Relaxed structures: F-43m InP(110) on P-3m1 HfSe2(0001)

5 cells of InP(110) on 10 of HfSe2(0001), with [1-1-1] along [5-4-10]; the film is strained by +4.6% and −4.7% in the plane and −0.5% along its normal. The learned potential PET-MAD placed the film on the substrate, for up to three pairs of terminations. DFT then relaxed up to 6 Å on each side of the interface, with the rest of the substrate held and the rest of the film rigid, and the same atoms of each slab alone.

The interface (40 Hf, 55 In, 55 P and 80 Se atoms), relaxed in r2SCAN+rVV10:
230
Lattice="-1.8774 9.7552 0 -11.2643 -6.5034 0 0 0 60.48" pbc="T T F"
Se -9.389 -5.421 7.335
Se -11.267 -2.169 7.335
Se -7.512 -2.169 7.335
Se -3.757 -2.169 7.335
Se -9.389 1.083 7.335
Se -5.635 1.083 7.335
Se -1.88 1.083 7.335
Se -7.512 4.334 7.335
Se -3.757 4.334 7.335
Se -1.88 7.586 7.335
Hf -9.391 -3.258 8.889
Hf -11.268 -0.006 8.889
Hf -7.514 -0.006 8.889
Hf -3.759 -0.006 8.889
Hf -9.391 3.245 8.889
Hf -5.636 3.245 8.889
Hf -1.882 3.245 8.889
Hf -7.514 6.497 8.889
Hf -3.759 6.497 8.889
Hf -1.881 9.749 8.889
Se -11.266 -4.333 10.44
Se -7.511 -4.334 10.44
Se -9.389 -1.082 10.44
Se -5.634 -1.082 10.44
Se -1.879 -1.082 10.44
Se -11.266 2.17 10.44
Se -7.511 2.17 10.44
Se -3.756 2.17 10.44
Se -5.634 5.422 10.44
Se -1.879 5.422 10.44
Se -9.387 -5.42 13.546
Se -11.264 -2.168 13.546
Se -7.509 -2.168 13.546
Se -3.755 -2.168 13.546
Se -9.387 1.084 13.546
Se -5.632 1.084 13.546
Se -1.877 1.084 13.546
Se -7.51 4.336 13.546
Se -3.755 4.336 13.546
Se -1.877 7.587 13.546
Hf -9.387 -3.252 15.101
Hf -5.632 -3.252 15.101
Hf -11.264 0 15.101
Hf -7.51 0 15.101
Hf -3.755 0 15.101
Hf 0 0 15.101
Hf -9.387 3.252 15.101
Hf -5.632 3.252 15.101
Hf -1.877 3.252 15.101
Hf -3.755 6.504 15.101
Se -11.264 -4.336 16.656
Se -7.51 -4.336 16.656
Se -9.387 -1.084 16.656
Se -5.632 -1.084 16.656
Se -1.877 -1.084 16.656
Se -11.264 2.168 16.656
Se -7.51 2.168 16.656
Se -3.755 2.168 16.656
Se -5.632 5.419 16.656
Se -1.877 5.419 16.656
Se -9.387 -5.42 19.736
Se -11.264 -2.168 19.736
Se -7.509 -2.168 19.736
Se -3.755 -2.168 19.736
Se -9.387 1.084 19.736
Se -5.632 1.084 19.736
Se -1.877 1.084 19.736
Se -7.51 4.336 19.736
Se -3.755 4.336 19.736
Se -1.877 7.587 19.736
Hf -9.387 -3.252 21.291
Hf -5.632 -3.252 21.291
Hf -11.264 0 21.291
Hf -7.51 0 21.291
Hf -3.755 0 21.291
Hf 0 0 21.291
Hf -9.387 3.252 21.291
Hf -5.632 3.252 21.291
Hf -1.877 3.252 21.291
Hf -3.755 6.504 21.291
Se -11.264 -4.336 22.846
Se -7.51 -4.336 22.846
Se -9.387 -1.084 22.846
Se -5.632 -1.084 22.846
Se -1.877 -1.084 22.846
Se -11.264 2.168 22.846
Se -7.51 2.168 22.846
Se -3.755 2.168 22.846
Se -5.632 5.419 22.846
Se -1.877 5.419 22.846
Se -9.361 -5.398 25.948
Se -3.771 -2.16 25.908
Se -11.24 -2.138 25.925
Se -5.645 1.093 25.934
Se -1.894 1.092 25.892
Se -7.527 4.348 25.949
Se -3.78 4.337 25.896
Se -1.868 7.619 25.9
Se -7.521 -2.156 25.957
Se -9.38 1.099 25.957
Hf -1.882 3.267 27.431
Hf -3.754 6.519 27.436
Hf -9.402 -3.236 27.507
Hf -5.626 -3.239 27.5
Hf -11.282 0.026 27.489
Hf -7.5 0.008 27.516
Hf -3.759 0.007 27.467
Hf -0.007 0.028 27.458
Hf -9.386 3.254 27.518
Hf -5.635 3.264 27.488
Se -11.301 -4.321 29.007
Se -5.612 -1.078 29.042
Se -1.873 -1.072 29.007
Se -3.74 2.18 29.042
Se -5.612 5.436 29.042
Se -1.9 5.432 28.971
Se -7.51 -4.313 29.079
Se -9.401 -1.067 29.088
Se -11.289 2.187 29.061
Se -7.494 2.177 29.052
P -10.063 -4.224 32.098
P -5.938 0.374 32.095
P -8.947 2.923 32.098
P -1.817 4.874 32.126
P -4.829 7.5 32.081
In -10.678 -1.9 32.708
In -3.56 0.063 32.734
In -9.553 5.246 32.709
In -2.448 7.199 32.735
In -6.566 2.674 32.764
In -10.976 -5.18 34.281
In -6.851 -0.623 34.264
In -9.861 1.973 34.282
In -2.716 3.918 34.314
In -5.726 6.538 34.274
P -6.39 -3.108 34.356
P -9.394 -0.511 34.363
P -2.255 1.437 34.381
P -12.404 2.088 34.368
P -5.256 4.057 34.391
In -7.428 -4.211 36.439
P -9.976 -4.106 36.404
In -10.429 -1.615 36.444
P -5.853 0.444 36.398
P -8.856 3.05 36.403
P -1.71 5.006 36.418
In -2.18 7.494 36.449
P -4.725 7.601 36.403
In -3.307 0.334 36.452
In -6.311 2.935 36.453
In -10.987 -5.18 38.488
P -6.397 -3.113 38.489
In -6.857 -0.627 38.488
P -9.401 -0.511 38.489
P -2.267 1.44 38.489
In -9.861 1.974 38.488
P -12.405 2.09 38.489
In -2.727 3.925 38.488
P -5.271 4.041 38.489
In -5.731 6.527 38.488
In -7.42 -4.204 40.559
P -9.964 -4.088 40.559
In -10.424 -1.603 40.559
In -3.29 0.348 40.559
P -5.834 0.464 40.559
In -6.294 2.95 40.559
P -8.838 3.065 40.559
P -1.704 5.017 40.559
In -2.164 7.502 40.559
P -4.708 7.618 40.559
In -10.987 -5.18 42.629
P -6.397 -3.113 42.63
In -6.857 -0.627 42.629
P -9.401 -0.511 42.63
P -2.267 1.44 42.63
In -9.861 1.974 42.629
P -12.405 2.09 42.63
In -2.727 3.925 42.629
P -5.271 4.041 42.63
In -5.731 6.527 42.629
In -7.42 -4.204 44.699
P -9.964 -4.088 44.7
In -10.424 -1.603 44.699
In -3.29 0.348 44.699
P -5.834 0.464 44.7
In -6.294 2.95 44.699
P -8.838 3.065 44.7
P -1.704 5.017 44.7
In -2.164 7.502 44.699
P -4.708 7.618 44.7
In -10.987 -5.18 46.769
P -6.397 -3.113 46.77
In -6.857 -0.627 46.769
P -9.401 -0.511 46.77
P -2.267 1.44 46.77
In -9.861 1.974 46.769
P -12.405 2.09 46.77
In -2.727 3.925 46.769
P -5.271 4.041 46.77
In -5.731 6.527 46.769
In -7.444 -4.219 48.793
In -10.448 -1.618 48.793
In -3.314 0.333 48.793
In -6.318 2.935 48.793
In -2.187 7.487 48.793
P -9.992 -4.108 48.86
P -5.861 0.444 48.86
P -8.865 3.046 48.86
P -1.731 4.997 48.86
P -4.735 7.598 48.86
P -6.412 -3.114 50.874
P -9.415 -0.513 50.874
P -2.281 1.438 50.874
P -12.419 2.089 50.874
P -5.285 4.04 50.874
In -11.006 -5.188 50.984
In -6.876 -0.636 50.984
In -9.88 1.966 50.984
In -2.746 3.917 50.984
In -5.749 6.518 50.984
In -10.726 -1.91 52.481
In -3.591 0.041 52.481
In -6.595 2.642 52.481
In -9.599 5.244 52.481
In -2.465 7.195 52.481
P -10.084 -4.199 53.174
P -5.954 0.353 53.174
P -8.957 2.955 53.174
P -1.823 4.906 53.174
P -4.827 7.507 53.174

The strained slab of F-43m InP(110) alone (55 In and 55 P atoms), relaxed in r2SCAN+rVV10:
110
Lattice="-1.8774 9.7552 0 -11.2643 -6.5034 0 0 0 34.56" pbc="T T F"
P -10.086 -4.214 6.723
P -5.956 0.339 6.723
P -8.96 2.94 6.723
P -1.826 4.891 6.723
P -4.829 7.492 6.723
In -10.724 -1.92 7.422
In -3.59 0.031 7.421
In -6.594 2.633 7.421
In -9.598 5.234 7.421
In -2.464 7.185 7.422
In -10.996 -5.185 8.913
In -6.865 -0.633 8.913
In -9.869 1.969 8.913
In -2.735 3.92 8.913
In -5.739 6.521 8.913
P -6.403 -3.115 9.034
P -9.407 -0.514 9.034
P -2.273 1.437 9.034
P -12.411 2.087 9.034
P -5.277 4.038 9.034
P -9.994 -4.11 11.049
P -5.864 0.442 11.049
P -8.868 3.044 11.049
P -1.734 4.994 11.049
P -4.737 7.596 11.049
In -7.447 -4.219 11.108
In -10.451 -1.618 11.108
In -3.316 0.333 11.108
In -6.32 2.934 11.108
In -2.19 7.487 11.108
In -10.998 -5.179 13.14
P -6.408 -3.112 13.141
In -6.868 -0.626 13.14
P -9.412 -0.51 13.141
P -2.278 1.441 13.141
In -9.871 1.975 13.14
P -12.416 2.091 13.141
In -2.737 3.926 13.14
P -5.282 4.042 13.141
In -5.741 6.528 13.14
In -7.431 -4.203 15.21
P -9.975 -4.087 15.211
In -10.435 -1.602 15.21
In -3.301 0.349 15.21
P -5.845 0.465 15.211
In -6.304 2.951 15.21
P -8.849 3.067 15.211
P -1.715 5.018 15.211
In -2.174 7.503 15.21
P -4.718 7.619 15.211
In -10.998 -5.179 17.28
P -6.408 -3.112 17.281
In -6.868 -0.626 17.28
P -9.412 -0.51 17.281
P -2.278 1.441 17.281
In -9.871 1.975 17.28
P -12.416 2.091 17.281
In -2.737 3.926 17.28
P -5.282 4.042 17.281
In -5.741 6.528 17.28
In -7.431 -4.203 19.351
P -9.975 -4.087 19.351
In -10.435 -1.602 19.351
In -3.301 0.349 19.351
P -5.845 0.465 19.351
In -6.304 2.951 19.351
P -8.849 3.067 19.351
P -1.715 5.018 19.351
In -2.174 7.503 19.351
P -4.718 7.619 19.351
In -10.998 -5.179 21.421
P -6.408 -3.112 21.422
In -6.868 -0.626 21.421
P -9.412 -0.51 21.422
P -2.278 1.441 21.422
In -9.871 1.975 21.421
P -12.416 2.091 21.422
In -2.737 3.926 21.421
P -5.282 4.042 21.422
In -5.741 6.528 21.421
In -7.455 -4.218 23.445
In -10.459 -1.616 23.445
In -3.325 0.335 23.445
In -6.328 2.936 23.445
In -2.198 7.488 23.445
P -10.002 -4.107 23.512
P -5.872 0.445 23.512
P -8.876 3.047 23.512
P -1.742 4.998 23.512
P -4.745 7.599 23.512
P -6.422 -3.113 25.526
P -9.426 -0.512 25.526
P -2.292 1.439 25.526
P -12.43 2.09 25.526
P -5.296 4.041 25.526
In -11.017 -5.187 25.635
In -6.886 -0.634 25.635
In -9.89 1.967 25.635
In -2.756 3.918 25.635
In -5.76 6.519 25.635
In -10.736 -1.909 27.133
In -3.602 0.042 27.133
In -6.606 2.643 27.133
In -9.61 5.245 27.133
In -2.476 7.196 27.133
P -10.095 -4.198 27.826
P -5.964 0.354 27.826
P -8.968 2.956 27.826
P -1.834 4.907 27.826
P -4.838 7.508 27.826
